Relaxed structures: TaWV2Se8

In TaWV2Se8, the spins of the V atoms were started parallel, alternating in sign from one plane of V to the next, or absent. Indices refer to the conventional cell of the ordered crystal (Imm2). On the hexagonal axes of the simpler crystal in which Ta and W aren't told apart, (110) is of the type {11-21}. The atoms, the lattice and the sizes of the moments relaxed in each state.

TaWV2Se8 (Imm2), spins ferromagnetic, relaxed in rVV10:
{"group": "Imm2", "cell": {"a": 3.412, "b": 25.528, "c": 5.914}, "sites": [["Se", "4d", 0, 0.0653, 0.6621], ["Se", "4d", 0, 0.1876, 0.3317], ["Se", "4d", 0, 0.3125, 0.3313], ["Se", "4d", 0, 0.4325, 0.6671], ["Ta", "2a", 0, 0, 0.0054], ["V", "4d", 0, 0.2499, 0.9982], ["W", "2b", 0, 0.5, 0.9917]]}

TaWV2Se8 (Imm2), no spin, relaxed in r2SCAN+D3(BJ):
{"group": "Imm2", "cell": {"a": 3.35, "b": 25.146, "c": 5.804}, "sites": [["Se", "4d", 0, 0.0648, 0.337], ["Se", "4d", 0, 0.1882, 0.669], ["Se", "4d", 0, 0.3119, 0.6694], ["Se", "4d", 0, 0.4324, 0.3322], ["Ta", "2a", 0, 0, 0.9915], ["V", "4d", 0, 0.25, 0.0027], ["W", "2b", 0, 0.5, 0.0098]]}

TaWV2Se8 (Imm2), no spin, relaxed in rVV10:
{"group": "Imm2", "cell": {"a": 3.405, "b": 25.33, "c": 5.899}, "sites": [["Se", "4d", 0, 0.0657, 0.3372], ["Se", "4d", 0, 0.1875, 0.6686], ["Se", "4d", 0, 0.3126, 0.6691], ["Se", "4d", 0, 0.4316, 0.3328], ["Ta", "2a", 0, 0, 0.9925], ["V", "4d", 0, 0.2499, 0.0023], ["W", "2b", 0, 0.5, 0.0097]]}
